Relaxed point defects in SbZn2N3 (Cmc21)

Each is one defect in a periodic cell, named by the atoms that it adds and removes. Nearby atoms may have rearranged, and its site needn't be the most stable one. Unless it was free, the lattice is the bulk crystal's, which may come from another functional.

Zn in place of one N atom (N35Sb12Zn25, charge +2, atomic moments summing to 0.7 μB), loosely relaxed in r2SCAN+rVV10:
72
Lattice="9.9376 0 0 0 0 -10.7936 4.9688 8.5764 -5.3968" pbc="T T T"
N 6.618 7.615 -14.161
N 13.259 7.62 -14.165
N 9.939 7.66 -14.169
Sb 4.968 6.46 -13.553
Sb 8.287 6.683 -13.46
Sb 11.592 6.687 -13.46
N 4.969 6.668 -11.559
N 9.937 3.832 -11.497
N 8.283 6.712 -11.483
N 11.59 6.711 -11.482
N 3.295 3.8 -11.404
N 6.643 3.802 -11.401
Zn 6.597 7.557 -10.862
Zn 13.276 7.558 -10.863
Sb 9.938 2.012 -10.759
Zn 4.968 4.804 -10.786
Zn 11.558 4.82 -10.753
Zn 9.937 7.579 -10.813
Sb 3.309 1.96 -10.699
Sb 6.628 1.964 -10.694
Zn 8.318 4.822 -10.75
N 9.944 1.92 -8.79
N 4.973 4.805 -8.761
N 8.297 4.796 -8.76
N 11.588 4.795 -8.763
N 9.944 7.618 -8.766
N 6.646 7.656 -8.789
N 13.243 7.653 -8.792
N 3.301 1.891 -8.728
N 6.644 1.902 -8.722
Zn 1.618 0.987 -8.119
Zn 4.976 1.028 -8.102
Zn 8.328 0.99 -8.118
Zn 3.296 3.836 -8.123
Zn 6.648 3.842 -8.123
Zn 9.942 3.82 -8.088
Sb 8.282 6.62 -8.064
Sb 11.603 6.618 -8.067
Sb 4.973 6.661 -8.111
N 3.278 3.822 -6.063
N 6.647 3.826 -6.058
N 9.931 3.83 -6.077
N 4.964 6.714 -6.118
N 8.271 6.73 -6.092
N 11.596 6.729 -6.094
N 1.636 0.975 -6.05
N 4.969 0.985 -6.043
N 8.306 0.977 -6.049
Zn 4.963 4.771 -5.755
Sb 3.29 1.973 -5.413
Sb 6.65 1.974 -5.412
Sb 9.939 2.015 -5.361
Zn 8.299 4.818 -5.426
Zn 11.566 4.818 -5.428
Zn 6.616 7.594 -5.417
Zn 9.935 7.58 -5.424
Zn 13.251 7.596 -5.418
N 9.947 1.925 -3.374
N 3.398 1.995 -3.392
N 6.561 1.992 -3.391
Zn 4.983 3.534 -3.386
N 8.341 4.867 -3.422
N 11.549 4.869 -3.421
Zn 4.981 0.909 -2.656
Zn 1.655 1.003 -2.709
Zn 8.298 1.002 -2.709
Zn 9.945 3.856 -2.716
Zn 2.745 3.698 -2.45
Zn 7.212 3.698 -2.441
N 1.659 0.999 -0.665
N 8.278 1.001 -0.664
N 4.969 0.993 -0.629

Zn in place of one Sb atom (N36Sb11Zn25, charge -3), relaxed in r2SCAN+rVV10:
72
Lattice="9.9376 0 0 0 0 -10.7936 4.9688 8.5764 -5.3968" pbc="T T T"
N 6.641 7.594 -14.152
N 9.941 7.588 -14.152
N 13.241 7.595 -14.153
Sb 4.971 6.619 -13.467
Sb 8.286 6.574 -13.452
Sb 11.596 6.578 -13.452
N 3.319 3.821 -11.451
N 6.612 3.817 -11.45
N 9.934 3.804 -11.46
N 4.967 6.702 -11.484
N 8.268 6.697 -11.477
N 11.603 6.704 -11.477
Sb 3.247 1.965 -10.789
Sb 6.682 1.962 -10.785
Zn 8.353 4.705 -10.801
Zn 11.514 4.711 -10.811
Zn 4.967 4.763 -10.784
Zn 6.623 7.588 -10.818
Zn 9.934 7.56 -10.823
Zn 13.25 7.59 -10.817
Zn 9.93 1.979 -10.732
N 3.329 1.888 -8.794
N 6.619 1.886 -8.79
N 4.974 4.785 -8.757
N 8.279 4.778 -8.766
N 11.607 4.782 -8.772
N 6.627 7.615 -8.758
N 9.94 7.611 -8.755
N 13.255 7.618 -8.756
N 9.942 1.881 -8.743
Zn 1.627 1.047 -8.181
Zn 8.324 1.046 -8.177
Zn 9.946 3.742 -8.151
Zn 4.974 1.007 -8.147
Zn 3.312 3.794 -8.106
Zn 6.633 3.793 -8.104
Sb 4.97 6.612 -8.053
Sb 8.281 6.592 -8.054
Sb 11.599 6.594 -8.056
N 1.673 0.977 -6.064
N 4.967 0.973 -6.063
N 8.262 0.979 -6.058
N 3.314 3.805 -6.076
N 6.617 3.806 -6.073
N 9.935 3.83 -6.086
N 4.961 6.689 -6.075
N 8.274 6.682 -6.076
N 11.586 6.679 -6.079
Sb 3.31 1.98 -5.362
Sb 6.624 1.981 -5.36
Sb 9.938 1.992 -5.409
Zn 4.965 4.779 -5.387
Zn 8.286 4.77 -5.392
Zn 11.585 4.769 -5.391
Zn 9.933 7.604 -5.432
Zn 6.611 7.66 -5.439
Zn 13.247 7.656 -5.438
N 3.325 1.895 -3.388
N 6.627 1.894 -3.385
N 9.946 1.882 -3.436
N 4.976 4.782 -3.366
N 8.294 4.756 -3.379
N 11.599 4.761 -3.38
Zn 1.643 1.045 -2.657
Zn 4.976 1.018 -2.689
Zn 8.31 1.046 -2.654
Zn 3.315 3.811 -2.667
Zn 6.634 3.811 -2.665
Zn 9.944 3.754 -2.597
N 1.684 0.966 -0.675
N 8.245 0.962 -0.671
N 4.964 0.996 -0.646

Zn in place of one Sb atom (N36Sb11Zn25, charge -2, atomic moments summing to 0.8 μB), loosely relaxed in r2SCAN+rVV10:
72
Lattice="9.9376 0 0 0 0 -10.7936 4.9688 8.5764 -5.3968" pbc="T T T"
N 6.628 7.599 -14.155
N 13.237 7.599 -14.158
N 9.942 7.591 -14.145
Sb 4.964 6.613 -13.468
Sb 8.275 6.588 -13.459
Sb 11.6 6.585 -13.451
N 3.303 3.813 -11.454
N 6.635 3.828 -11.457
N 9.943 3.799 -11.457
N 4.959 6.696 -11.485
N 8.271 6.712 -11.481
N 11.584 6.673 -11.468
Sb 3.259 1.95 -10.781
Sb 6.691 1.967 -10.783
Zn 11.544 4.719 -10.755
Zn 4.968 4.764 -10.787
Zn 8.349 4.754 -10.804
Zn 6.615 7.589 -10.82
Zn 9.934 7.577 -10.814
Zn 13.24 7.581 -10.819
Zn 9.968 1.933 -10.749
N 3.331 1.886 -8.789
N 6.623 1.891 -8.792
N 9.945 1.894 -8.771
N 4.97 4.779 -8.767
N 8.286 4.782 -8.778
N 11.601 4.775 -8.751
N 6.621 7.608 -8.763
N 13.249 7.609 -8.762
N 9.943 7.609 -8.746
Zn 1.626 1.052 -8.181
Zn 8.325 1.054 -8.184
Zn 4.979 1.012 -8.142
Zn 9.934 3.74 -8.13
Zn 3.316 3.789 -8.096
Zn 6.634 3.798 -8.108
Sb 4.966 6.605 -8.057
Sb 8.276 6.596 -8.055
Sb 11.603 6.596 -8.044
N 1.665 0.978 -6.066
N 4.969 0.978 -6.062
N 8.263 0.972 -6.07
N 3.305 3.809 -6.068
N 6.616 3.813 -6.081
N 9.929 3.827 -6.077
N 4.962 6.69 -6.079
N 8.282 6.683 -6.076
N 11.594 6.685 -6.065
Sb 3.31 1.981 -5.362
Sb 6.627 1.989 -5.367
Sb 9.932 1.989 -5.4
Zn 4.961 4.78 -5.391
Zn 8.279 4.773 -5.391
Zn 11.576 4.767 -5.379
Zn 6.614 7.648 -5.442
Zn 9.935 7.606 -5.427
Zn 13.257 7.666 -5.446
N 3.324 1.888 -3.388
N 6.627 1.895 -3.393
N 9.943 1.877 -3.428
N 11.58 4.747 -3.352
N 4.967 4.776 -3.368
N 8.289 4.763 -3.376
Zn 1.647 1.034 -2.667
Zn 4.979 1.019 -2.692
Zn 8.302 1.036 -2.67
Zn 3.316 3.802 -2.673
Zn 6.629 3.81 -2.68
Zn 9.922 3.748 -2.613
N 1.7 0.955 -0.683
N 8.268 0.986 -0.684
N 4.98 1.003 -0.646

Sb in place of one Zn atom (N36Sb13Zn23, charge +3), loosely relaxed in r2SCAN+rVV10:
72
Lattice="9.9376 0 0 0 0 -10.7936 4.9688 8.5764 -5.3968" pbc="T T T"
N 6.624 7.602 -14.16
N 9.94 7.589 -14.159
N 13.255 7.604 -14.16
Sb 8.288 6.592 -13.453
Sb 11.591 6.592 -13.451
Sb 4.97 6.68 -13.425
N 3.31 3.808 -11.461
N 6.619 3.806 -11.462
N 9.934 3.826 -11.478
N 4.965 6.677 -11.462
N 8.269 6.69 -11.479
N 11.597 6.69 -11.478
Sb 3.313 1.974 -10.762
Sb 6.617 1.974 -10.761
Sb 9.936 2.01 -10.758
Zn 4.965 4.745 -10.789
Zn 8.282 4.772 -10.788
Zn 11.585 4.773 -10.786
Zn 9.933 7.529 -10.814
Zn 6.633 7.576 -10.825
Zn 13.234 7.574 -10.825
N 3.323 1.884 -8.782
N 6.623 1.882 -8.78
N 9.943 1.886 -8.786
N 8.29 4.768 -8.769
N 11.596 4.77 -8.767
N 6.63 7.626 -8.756
N 9.94 7.603 -8.759
N 13.251 7.626 -8.754
N 4.975 4.752 -8.732
Zn 3.288 3.795 -8.169
Zn 6.662 3.794 -8.167
Sb 4.972 6.616 -8.173
Zn 1.663 1.021 -8.144
Zn 4.973 0.982 -8.144
Zn 8.288 1.022 -8.143
Zn 9.942 3.797 -8.107
Sb 8.288 6.591 -8.067
Sb 11.591 6.593 -8.065
N 1.65 0.989 -6.08
N 4.966 0.958 -6.074
N 8.282 0.988 -6.077
N 3.326 3.792 -6.053
N 6.6 3.789 -6.053
N 9.932 3.803 -6.093
N 4.963 6.639 -6.103
N 8.261 6.688 -6.088
N 11.601 6.688 -6.086
Sb 9.936 1.992 -5.352
Sb 4.963 4.756 -5.408
Zn 8.358 4.808 -5.375
Zn 11.505 4.808 -5.373
Zn 6.667 7.633 -5.413
Zn 9.931 7.571 -5.421
Zn 13.197 7.631 -5.411
Sb 3.305 1.883 -5.339
Sb 6.628 1.883 -5.336
N 3.325 1.882 -3.376
N 6.62 1.879 -3.373
N 9.942 1.893 -3.384
N 4.977 4.796 -3.402
N 8.275 4.769 -3.384
N 11.611 4.77 -3.382
Zn 1.65 1.02 -2.704
Zn 4.971 0.98 -2.693
Zn 8.298 1.021 -2.701
Zn 9.942 3.81 -2.691
Zn 3.245 3.764 -2.649
Zn 6.703 3.766 -2.65
N 1.643 0.978 -0.66
N 4.965 0.962 -0.653
N 8.289 0.977 -0.657

Sb in place of one Zn atom (N36Sb13Zn23, charge +1), loosely relaxed in r2SCAN+rVV10:
72
Lattice="9.9376 0 0 0 0 -10.7936 4.9688 8.5764 -5.3968" pbc="T T T"
N 6.594 7.612 -14.175
N 9.926 7.601 -14.158
N 13.26 7.613 -14.134
Sb 8.245 6.538 -13.637
Sb 11.594 6.579 -13.558
Sb 4.963 6.59 -13.44
N 8.196 6.617 -11.648
N 3.301 3.833 -11.474
N 6.611 3.819 -11.483
N 9.932 3.821 -11.451
N 4.935 6.702 -11.461
N 11.537 6.717 -11.538
Sb 3.302 2.005 -10.774
Sb 6.637 1.997 -10.771
Sb 9.94 1.985 -10.763
Zn 8.255 4.739 -10.783
Zn 4.962 4.773 -10.785
Zn 11.594 4.758 -10.763
Zn 6.601 7.569 -10.814
Sb 9.816 7.6 -10.781
Zn 13.23 7.585 -10.79
N 3.301 1.89 -8.804
N 6.655 1.891 -8.8
N 9.95 1.877 -8.789
N 4.982 4.767 -8.777
N 8.306 4.785 -8.766
N 11.608 4.777 -8.751
N 6.672 7.583 -8.753
N 13.241 7.583 -8.736
N 9.994 7.582 -8.393
Zn 4.977 1.039 -8.22
Zn 1.666 1 -8.123
Zn 8.296 1.012 -8.115
Zn 3.333 3.798 -8.097
Zn 6.636 3.807 -8.111
Zn 9.954 3.789 -8.096
Sb 4.988 6.593 -8.077
Sb 11.653 6.543 -7.91
Sb 8.282 6.565 -7.949
N 4.994 1.08 -6.181
N 1.675 0.963 -6.061
N 8.281 0.972 -6.055
N 3.315 3.833 -6.078
N 6.62 3.844 -6.098
N 9.948 3.784 -6.083
N 4.965 6.699 -6.105
N 8.256 6.678 -5.979
N 11.63 6.666 -5.938
Sb 3.305 2.02 -5.375
Sb 6.659 2.037 -5.383
Sb 9.95 1.965 -5.363
Zn 8.298 4.732 -5.411
Zn 11.588 4.729 -5.356
Zn 4.969 4.799 -5.395
Zn 6.584 7.605 -5.431
Zn 9.943 7.608 -5.447
Zn 13.29 7.602 -5.399
N 3.343 1.878 -3.402
N 6.631 1.87 -3.413
N 9.956 1.852 -3.39
N 8.294 4.677 -3.407
N 4.977 4.775 -3.377
N 11.592 4.722 -3.343
Zn 1.684 0.988 -2.736
Zn 4.988 1.028 -2.688
Zn 8.288 0.987 -2.733
Zn 3.338 3.795 -2.69
Zn 6.613 3.784 -2.698
Zn 9.942 3.762 -2.668
N 1.658 0.99 -0.681
N 8.286 0.984 -0.675
N 4.968 1.006 -0.645

One N vacancy (N77Sb26Zn52, charge +1), relaxed in r2SCAN+rVV10:
155
Lattice="8.2813 -8.5764 -5.3968 8.2813 8.5764 -5.3968 13.2501 0 5.3968" pbc="T T T"
N 18.188 -1.001 -8.754
N 16.565 1.89 -8.781
N 14.934 -0.997 -8.749
Sb 16.56 -2.216 -8.151
Sb 13.267 -1.948 -8.06
Zn 14.932 0.967 -8.124
Zn 18.194 0.961 -8.12
Zn 13.265 3.794 -8.097
N 16.564 -1.91 -6.163
N 11.599 -4.767 -6.072
N 14.909 -4.779 -6.063
N 9.937 -1.883 -6.082
N 13.254 -1.884 -6.083
N 19.876 -1.882 -6.086
N 23.184 -1.883 -6.083
N 11.592 0.974 -6.054
N 14.909 0.968 -6.057
N 18.215 0.971 -6.054
N 13.253 3.803 -6.077
N 16.562 3.81 -6.069
N 21.53 0.978 -6.05
N 24.842 0.976 -6.049
N 9.955 3.81 -6.045
Zn 14.94 -1.022 -5.455
Zn 18.188 -1.02 -5.462
Sb 8.284 -6.586 -5.36
Sb 11.588 -6.59 -5.353
Zn 9.936 -3.803 -5.387
Zn 13.238 -3.791 -5.376
Zn 16.564 -3.778 -5.394
Zn 19.884 -3.784 -5.372
Zn 11.597 -1.014 -5.42
Zn 21.529 -0.998 -5.421
Zn 24.841 -1.003 -5.422
Sb 9.94 1.972 -5.365
Sb 13.257 1.979 -5.367
Sb 16.561 1.984 -5.365
Sb 19.869 1.981 -5.361
Sb 23.187 1.988 -5.36
Zn 11.625 4.788 -5.408
Zn 14.908 4.769 -5.394
Zn 9.942 7.584 -5.408
N 11.577 -6.705 -3.377
N 14.906 -6.692 -3.367
N 6.63 -3.81 -3.378
N 9.938 -3.815 -3.372
N 13.245 -3.817 -3.366
N 16.56 -3.811 -3.379
N 19.872 -3.803 -3.368
N 23.182 -3.803 -3.374
N 8.282 -0.973 -3.357
N 11.594 -0.982 -3.359
N 14.908 -0.979 -3.375
N 18.215 -0.971 -3.38
N 21.533 -0.968 -3.358
N 24.845 -0.975 -3.361
N 6.631 1.879 -3.382
N 9.934 1.882 -3.382
N 13.243 1.89 -3.387
N 16.558 1.89 -3.386
N 19.875 1.889 -3.379
N 23.191 1.888 -3.378
N 26.515 1.87 -3.38
N 11.6 4.799 -3.391
N 14.905 4.777 -3.378
N 18.211 4.772 -3.367
N 13.247 7.605 -3.364
N 21.531 4.778 -3.346
Zn 13.24 -7.571 -2.715
Zn 16.565 -7.581 -2.709
Zn 8.281 -4.778 -2.688
Zn 11.588 -4.783 -2.682
Zn 14.908 -4.768 -2.683
Zn 18.215 -4.761 -2.684
Zn 21.525 -4.767 -2.689
Sb 6.624 -1.989 -2.668
Sb 9.938 -1.992 -2.665
Sb 13.256 -1.989 -2.668
Sb 16.565 -1.983 -2.677
Sb 19.87 -1.973 -2.672
Sb 23.188 -1.979 -2.663
Zn 4.954 0.968 -2.716
Zn 8.284 0.988 -2.706
Zn 11.61 0.969 -2.723
Zn 14.905 0.995 -2.735
Zn 18.212 1.004 -2.735
Zn 21.532 1.003 -2.727
Zn 24.851 1 -2.727
Zn 13.278 3.81 -2.698
Zn 16.553 3.805 -2.693
Zn 19.856 3.804 -2.707
Zn 23.207 3.805 -2.709
Sb 11.575 6.629 -2.666
Sb 14.902 6.599 -2.664
Sb 18.217 6.598 -2.664
Zn 6.314 3.655 -2.589
Zn 10.25 3.658 -2.587
N 19.879 -7.6 -0.658
N 11.592 -4.767 -0.663
N 14.906 -4.762 -0.665
N 18.22 -4.77 -0.67
N 21.534 -4.763 -0.676
N 3.31 -1.878 -0.696
N 6.618 -1.887 -0.69
N 9.932 -1.887 -0.689
N 13.25 -1.885 -0.688
N 16.566 -1.882 -0.697
N 19.872 -1.881 -0.693
N 1.656 0.977 -0.662
N 4.969 0.98 -0.657
N 8.28 0.967 -0.651
N 11.591 0.976 -0.661
N 14.905 0.978 -0.668
N 18.218 0.984 -0.663
N 21.531 0.978 -0.651
N 9.936 3.798 -0.667
N 13.237 3.811 -0.682
N 16.55 3.815 -0.674
N 18.223 6.702 -0.688
N 21.532 6.706 -0.71
N 19.854 3.812 -0.646
Zn 21.53 4.764 -0.307
Sb 18.222 -6.594 0.039
Zn 9.932 -3.805 0.009
Zn 13.248 -3.805 0.013
Zn 16.568 -3.8 0
Zn 19.876 -3.804 0.001
Zn 4.967 -0.999 -0.028
Zn 8.274 -1.02 -0.021
Zn 11.588 -1.009 -0.036
Zn 14.911 -1.002 -0.041
Zn 18.219 -1.001 -0.033
Zn 21.527 -1.018 -0.021
Sb 13.251 1.987 0.031
Sb 16.557 1.989 0.031
Sb 19.872 1.972 0.032
Zn 14.891 4.778 0.008
Zn 18.187 4.791 -0.003
Zn 19.875 7.585 -0.004
Sb 6.629 1.964 0.059
Sb 9.933 1.965 0.056
N 16.572 -3.809 2.023
N 8.279 -0.973 2.039
N 11.583 -0.955 2.028
N 14.914 -0.955 2.025
N 18.219 -0.977 2.031
N 9.935 1.891 2.026
N 13.252 1.891 2.008
N 16.575 1.892 2.01
N 18.21 4.797 2.012
Sb 16.561 -1.983 2.725
Sb 13.248 -1.947 2.694
Zn 11.598 1.016 2.685
Zn 14.91 1.021 2.678
Zn 16.53 3.807 2.707
